Relaxed structures: F-43m GaSb(111)A on P63/mmc SrCuAs(0001)

4 cells of GaSb(111)A on 4 of SrCuAs(0001), with [1-10] along [11-20]; the film is strained by −1.8% and −1.8% in the plane and +1.1% along its normal. The learned potential PET-MAD placed the film on the substrate, for up to three pairs of terminations. DFT then relaxed up to 6 Å on each side of the interface, with the rest of the substrate held and the rest of the film rigid, and the same atoms of each slab alone.

The interface (24 As, 24 Cu, 28 Ga, 28 Sb and 24 Sr atoms), relaxed in r2SCAN+rVV10:
128
Lattice="-8.484 0 0 4.242 -7.3473 0 0 0 64" pbc="T T F"
Sr -4.182 -7.31 7.423
Sr -6.303 -3.636 7.423
As 2.095 -6.137 9.101
Cu -0.058 -4.932 9.115
As -0.026 -2.463 9.101
Cu -2.179 -1.258 9.115
As -2.114 -6.118 9.24
As -4.235 -2.444 9.24
Cu -4.187 -4.866 9.253
Cu -6.308 -1.192 9.253
Sr 0.011 -7.341 11.284
Sr -2.11 -3.667 11.284
Sr 2.11 -3.68 11.32
Sr -0.01 -0.006 11.32
Cu -2.121 -6.123 13.414
Cu 2.121 -6.123 13.414
As -4.242 -4.898 13.414
As 0 -4.898 13.414
Cu -4.242 -2.449 13.414
Cu 0 -2.449 13.414
As -6.363 -1.225 13.414
As -2.121 -1.225 13.414
Sr -2.121 -3.674 15.542
Sr 2.121 -3.674 15.542
Sr -4.242 0 15.542
Sr 0 0 15.542
As -2.121 -6.123 17.671
As 2.121 -6.123 17.671
Cu -4.242 -4.898 17.671
Cu 0 -4.898 17.671
As -4.242 -2.449 17.671
As 0 -2.449 17.671
Cu -6.363 -1.225 17.671
Cu -2.121 -1.225 17.671
Sr -2.121 -3.674 19.799
Sr 2.121 -3.674 19.799
Sr -4.242 0 19.799
Sr 0 0 19.799
Cu -2.121 -6.123 21.927
Cu 2.121 -6.123 21.927
As -4.242 -4.898 21.927
As 0 -4.898 21.927
Cu -4.242 -2.449 21.927
Cu 0 -2.449 21.927
As -6.363 -1.225 21.927
As -2.121 -1.225 21.927
Sr -2.121 -3.674 24.055
Sr 2.121 -3.674 24.055
Sr -4.242 0 24.055
Sr 0 0 24.055
As -2.121 -6.123 26.183
As 2.121 -6.123 26.183
Cu -4.242 -4.898 26.183
Cu 0 -4.898 26.183
As -4.242 -2.449 26.183
As 0 -2.449 26.183
Cu -6.363 -1.225 26.183
Cu -2.121 -1.225 26.183
Sr 0.042 -7.301 28.316
Sr -2.051 -3.662 28.308
Sr 2.055 -3.72 28.317
Sr -0.03 -0.02 28.36
As -4.22 -4.876 30.209
As -6.339 -1.251 30.217
Cu -4.152 -2.406 30.328
As -0.121 -4.968 30.411
As -2.006 -1.159 30.454
Cu -2.38 -6.284 31.002
Cu 2.162 -5.949 31.041
Cu 0.144 -2.483 31.048
Sb -6.026 -3.47 31.998
Sr -2.276 -3.65 32.344
Sr -4.287 -0.15 32.357
Ga -2.466 -6.319 33.624
Ga 2.142 -5.96 33.721
Ga 0.152 -2.556 33.721
Ga -4.417 -2.541 34.386
Sb -0.174 -5.013 34.8
Sb -2.065 -1.205 34.763
Sb -4.298 -5.037 35.06
Sb -6.545 -1.203 35.05
Ga -0.078 -4.975 37.471
Ga -2.194 -1.3 37.473
Ga -4.303 -4.972 37.669
Ga -6.43 -1.29 37.659
Sb -2.192 -3.745 38.478
Sb 2.05 -3.745 38.478
Sb -4.313 -0.071 38.478
Sb -0.071 -0.071 38.478
Ga -2.192 -3.746 41.123
Ga 2.05 -3.746 41.123
Ga -4.313 -0.072 41.123
Ga -0.071 -0.072 41.123
Sb -2.192 -6.194 42.044
Sb 2.05 -6.194 42.044
Sb -4.313 -2.521 42.044
Sb -0.071 -2.521 42.044
Ga -2.192 -6.195 44.688
Ga 2.05 -6.195 44.688
Ga -4.313 -2.521 44.688
Ga -0.071 -2.521 44.688
Sb -4.313 -4.97 45.609
Sb -0.071 -4.97 45.609
Sb -6.434 -1.296 45.609
Sb -2.192 -1.296 45.609
Ga -4.313 -4.97 48.254
Ga -0.071 -4.97 48.254
Ga -6.434 -1.297 48.254
Ga -2.192 -1.297 48.254
Sb -2.192 -3.745 49.174
Sb 2.05 -3.745 49.174
Sb -4.313 -0.071 49.174
Sb -0.071 -0.071 49.174
Ga -2.188 -3.736 51.828
Ga 2.043 -3.735 51.827
Ga -4.313 -0.067 51.811
Ga -0.072 -0.072 51.828
Sb -0.072 -2.515 52.736
Sb -2.197 -6.186 52.762
Sb 2.054 -6.184 52.762
Sb -4.315 -2.521 52.764
Ga -1.712 -6.47 55.364
Ga 1.563 -6.466 55.361
Ga -0.078 -2.507 55.374
Ga -4.318 -1.961 55.363
Sb -0.075 -4.873 56.608
Sb -6.51 -1.333 56.613
Sb -2.125 -1.329 56.615

The strained slab of F-43m GaSb(111)A alone (28 Ga and 28 Sb atoms), relaxed in r2SCAN+rVV10:
56
Lattice="-8.484 0 0 4.242 -7.3473 0 0 0 38.4" pbc="T T F"
Sb 2.063 -3.747 6.858
Ga 2.02 -5.951 8.601
Ga -4.534 -2.61 8.602
Ga 0.167 -2.647 8.6
Sb -2.182 -1.297 9.228
Ga -2.254 -6.146 9.633
Sb -4.44 -4.892 9.945
Sb -0.038 -4.934 9.912
Sb -6.439 -1.325 9.91
Ga -2.204 -1.283 12.19
Ga -4.307 -4.967 12.546
Ga -0.096 -4.967 12.524
Ga -6.443 -1.266 12.522
Sb -2.203 -3.732 13.371
Sb 2.039 -3.732 13.371
Sb -4.324 -0.059 13.371
Sb -0.082 -0.059 13.371
Ga -2.202 -3.733 16.016
Ga 2.04 -3.733 16.016
Ga -4.323 -0.059 16.016
Ga -0.081 -0.059 16.016
Sb -2.203 -6.182 16.936
Sb 2.039 -6.182 16.936
Sb -4.324 -2.508 16.936
Sb -0.082 -2.508 16.936
Ga -2.202 -6.182 19.581
Ga 2.04 -6.182 19.581
Ga -4.323 -2.509 19.581
Ga -0.081 -2.509 19.581
Sb -4.324 -4.957 20.501
Sb -0.082 -4.957 20.501
Sb -6.445 -1.283 20.501
Sb -2.203 -1.283 20.501
Ga -4.323 -4.958 23.146
Ga -0.081 -4.958 23.146
Ga -6.444 -1.284 23.146
Ga -2.202 -1.284 23.146
Sb -2.203 -3.732 24.067
Sb 2.039 -3.732 24.067
Sb -4.324 -0.059 24.067
Sb -0.082 -0.059 24.067
Ga -2.198 -3.724 26.72
Ga 2.032 -3.722 26.72
Ga -4.323 -0.054 26.704
Ga -0.082 -0.06 26.721
Sb -0.083 -2.503 27.629
Sb -2.208 -6.173 27.655
Sb 2.043 -6.172 27.655
Sb -4.325 -2.509 27.657
Ga -1.722 -6.457 30.256
Ga 1.552 -6.453 30.254
Ga -0.089 -2.495 30.267
Ga -4.328 -1.949 30.256
Sb -0.086 -4.861 31.5
Sb -6.521 -1.32 31.505
Sb -2.136 -1.317 31.508

The interface (24 As, 24 Cu, 28 Ga, 28 Sb and 24 Sr atoms), relaxed in r2SCAN+rVV10:
128
Lattice="-8.484 0 0 4.242 -7.3473 0 0 0 64" pbc="T T F"
Sr -4.182 -7.31 7.185
Sr -6.303 -3.636 7.185
As 2.095 -6.137 8.862
Cu -0.058 -4.932 8.877
As -0.026 -2.463 8.862
Cu -2.179 -1.258 8.877
As -2.114 -6.118 9.001
Cu -4.187 -4.866 9.014
As -4.235 -2.444 9.001
Cu -6.308 -1.192 9.014
Sr 0.011 -7.341 11.045
Sr -2.11 -3.667 11.045
Sr 2.11 -3.68 11.081
Sr -0.01 -0.006 11.081
Cu -2.121 -6.123 13.175
Cu 2.121 -6.123 13.175
As -4.242 -4.898 13.175
As 0 -4.898 13.175
Cu -4.242 -2.449 13.175
Cu 0 -2.449 13.175
As -6.363 -1.225 13.175
As -2.121 -1.225 13.175
Sr -2.121 -3.674 15.303
Sr 2.121 -3.674 15.303
Sr -4.242 0 15.303
Sr 0 0 15.303
As -2.121 -6.123 17.432
As 2.121 -6.123 17.432
Cu -4.242 -4.898 17.432
Cu 0 -4.898 17.432
As -4.242 -2.449 17.432
As 0 -2.449 17.432
Cu -6.363 -1.225 17.432
Cu -2.121 -1.225 17.432
Sr -2.121 -3.674 19.56
Sr 2.121 -3.674 19.56
Sr -4.242 0 19.56
Sr 0 0 19.56
Cu -2.121 -6.123 21.688
Cu 2.121 -6.123 21.688
As -4.242 -4.898 21.688
As 0 -4.898 21.688
Cu -4.242 -2.449 21.688
Cu 0 -2.449 21.688
As -6.363 -1.225 21.688
As -2.121 -1.225 21.688
Sr -2.121 -3.674 23.816
Sr 2.121 -3.674 23.816
Sr -4.242 0 23.816
Sr 0 0 23.816
As -2.121 -6.123 25.944
As 2.121 -6.123 25.944
Cu -4.242 -4.898 25.944
Cu 0 -4.898 25.944
As -4.242 -2.449 25.944
As 0 -2.449 25.944
Cu -6.363 -1.225 25.944
Cu -2.121 -1.225 25.944
Sr -2.124 -3.665 28.033
Sr -4.23 -0.015 28.032
Sr -6.343 -3.666 28.085
Sr -0.001 -0.001 28.101
As 0.02 -4.896 29.923
Cu -2.158 -6.149 30.128
Cu 2.163 -6.094 30.122
Cu 0.048 -2.434 30.118
As -2.09 -1.219 30.084
Cu -4.259 -2.465 30.192
As -4.27 -4.916 30.371
As -6.388 -1.257 30.375
Sr 0.101 -7.201 31.916
Sr -1.929 -3.666 31.925
Ga -4.503 -5.105 33.006
Ga -6.674 -1.374 32.999
Sb -2.273 -6.23 33.932
Sb -4.324 -2.499 33.977
Ga -1.885 -1.084 34.032
Sb 1.758 -5.817 34.192
Sb 0.077 -2.905 34.211
Ga -2.17 -6.146 36.584
Ga -4.243 -2.441 36.661
Ga 2.125 -6.106 36.79
Ga 0.021 -2.458 36.809
Sb -0.044 -7.335 37.606
Sb -2.14 -3.707 37.605
Sb -4.236 -7.344 37.651
Sb -6.327 -3.661 37.685
Ga -2.127 -3.695 40.281
Ga 2.115 -3.695 40.281
Ga -4.248 -0.021 40.281
Ga -0.006 -0.021 40.281
Sb -4.249 -4.92 41.201
Sb -0.007 -4.92 41.201
Sb -6.37 -1.246 41.201
Sb -2.128 -1.246 41.201
Ga -4.248 -4.919 43.846
Ga -0.006 -4.919 43.846
Ga -6.369 -1.246 43.846
Ga -2.127 -1.246 43.846
Sb -2.128 -6.144 44.766
Sb 2.114 -6.144 44.766
Sb -4.249 -2.47 44.766
Sb -0.007 -2.47 44.766
Ga -2.127 -6.144 47.411
Ga 2.115 -6.144 47.411
Ga -4.248 -2.47 47.411
Ga -0.006 -2.47 47.411
Sb -2.128 -3.695 48.332
Sb 2.114 -3.695 48.332
Sb -4.249 -0.021 48.332
Sb -0.007 -0.021 48.332
Ga -2.127 -3.695 50.977
Ga 2.115 -3.695 50.977
Ga -4.248 -0.021 50.977
Ga -0.006 -0.021 50.977
Sb -0.007 -4.921 51.712
Sb -4.249 -4.918 51.958
Sb -6.369 -1.246 51.956
Sb -2.13 -1.245 51.955
Ga -0.007 -4.91 54.228
Ga -4.253 -4.763 54.68
Ga -6.247 -1.321 54.677
Ga -2.271 -1.31 54.675
Sb -2.09 -6.117 55.439
Sb -0.021 -2.51 55.444
Sb 2.067 -6.112 55.456
Sb -4.256 -2.466 55.891
Ga -0.026 -4.915 56.852

The strained slab of F-43m GaSb(111)A alone (28 Ga and 28 Sb atoms), relaxed in r2SCAN+rVV10:
56
Lattice="-8.484 0 0 4.242 -7.3473 0 0 0 36" pbc="T T F"
Sb -1.839 -5.998 6.598
Sb 1.688 -5.909 6.588
Ga -4.299 -5.155 6.585
Sb -0.001 -2.811 6.599
Ga -6.499 -1.183 6.587
Ga -1.96 -1.101 6.585
Sb -4.218 -2.5 6.693
Ga -2.14 -6.144 9.275
Ga 2.075 -6.128 9.263
Ga -0.019 -2.47 9.275
Ga -4.256 -2.473 9.377
Sb -0.035 -0.011 10.212
Sb -2.123 -3.705 10.251
Sb 2.087 -3.694 10.253
Sb -4.268 -0.008 10.253
Ga -2.134 -3.697 12.88
Ga 2.108 -3.697 12.88
Ga -4.255 -0.024 12.88
Ga -0.013 -0.024 12.88
Sb -4.256 -4.922 13.801
Sb -0.014 -4.922 13.801
Sb -6.377 -1.248 13.801
Sb -2.135 -1.248 13.801
Ga -4.255 -4.922 16.445
Ga -0.013 -4.922 16.445
Ga -6.376 -1.248 16.445
Ga -2.134 -1.248 16.445
Sb -2.135 -6.147 17.366
Sb 2.107 -6.147 17.366
Sb -4.256 -2.473 17.366
Sb -0.014 -2.473 17.366
Ga -2.134 -6.147 20.011
Ga 2.108 -6.147 20.011
Ga -4.255 -2.473 20.011
Ga -0.013 -2.473 20.011
Sb -2.135 -3.698 20.931
Sb 2.107 -3.698 20.931
Sb -4.256 -0.024 20.931
Sb -0.014 -0.024 20.931
Ga -2.134 -3.697 23.576
Ga 2.108 -3.697 23.576
Ga -4.255 -0.024 23.576
Ga -0.013 -0.024 23.576
Sb -0.014 -4.924 24.311
Sb -4.256 -4.92 24.557
Sb -6.376 -1.248 24.555
Sb -2.136 -1.248 24.554
Ga -0.014 -4.913 26.828
Ga -4.26 -4.766 27.28
Ga -6.255 -1.324 27.276
Ga -2.278 -1.313 27.275
Sb -2.097 -6.12 28.038
Sb -0.028 -2.513 28.043
Sb 2.06 -6.115 28.055
Sb -4.263 -2.468 28.491
Ga -0.033 -4.918 29.451
